Relaxed crystal structures

MgB4N4 (P-3m1), relaxed in r2SCAN:
{"group": "P-3m1", "cell": {"a": 2.621, "c": 10.049}, "sites": [["Mg", "1a", 0, 0, 0], ["N", "2d", "1/3", "2/3", 0.1464], ["B", "2d", "2/3", "1/3", 0.2088], ["N", "2d", "2/3", "1/3", 0.3557], ["B", "2c", 0, 0, 0.4139]]}

MgBe4O5 (R3m), relaxed in r2SCAN:
{"group": "R3m", "cell": {"a": 2.786, "c": 33.795}, "sites": [["Mg", "3a", 0, 0, 0], ["O", "3a", 0, 0, 0.3824], ["Be", "3a", 0, 0, 0.7342], ["O", "3a", 0, 0, 0.7812], ["Be", "3a", 0, 0, 0.465], ["O", "3a", 0, 0, 0.512], ["Be", "3a", 0, 0, 0.8626], ["O", "3a", 0, 0, 0.9096], ["Be", "3a", 0, 0, 0.5934], ["O", "3a", 0, 0, 0.6401]]}

MgB2O4 (Cmce), relaxed in r2SCAN:
{"group": "Cmce", "cell": {"a": 4.971, "b": 10.16, "c": 4.348}, "sites": [["Mg", "4a", 0, 0, 0], ["B", "8f", 0, 0.3116, 0.1419], ["O", "8f", 0, 0.1909, 0.3126], ["O", "8e", 0.25, 0.3933, 0.25]]}

MgB4ON4 (P3m1), relaxed in r2SCAN:
{"group": "P3m1", "cell": {"a": 2.63, "c": 10.911}, "sites": [["Mg", "1a", 0, 0, 0], ["N", "1b", "1/3", "2/3", 0.147], ["B", "1c", "2/3", "1/3", 0.1985], ["N", "1c", "2/3", "1/3", 0.3393], ["B", "1a", 0, 0, 0.3882], ["N", "1a", 0, 0, 0.5291], ["B", "1b", "1/3", "2/3", 0.5781], ["N", "1b", "1/3", "2/3", 0.719], ["B", "1c", "2/3", "1/3", 0.7681], ["O", "1c", "2/3", "1/3", 0.9]]}

MgB2O4 (Fdd2), relaxed in r2SCAN:
{"group": "Fdd2", "cell": {"a": 8.953, "b": 8.728, "c": 5.293}, "sites": [["Mg", "8a", 0, 0, 0], ["B", "16b", 0.3406, 0.0741, 0.9283], ["O", "16b", 0.9019, 0.1556, 0.2046], ["O", "16b", 0.178, 0.1182, 0.9224]]}

MgB2O4 (I422), relaxed in r2SCAN:
{"group": "I422", "cell": {"a": 5.343, "c": 4.021}, "sites": [["Mg", "2a", 0, 0, 0], ["B", "4c", 0, 0.5, 0], ["O", "8j", 0.1431, 0.6431, 0.25]]}
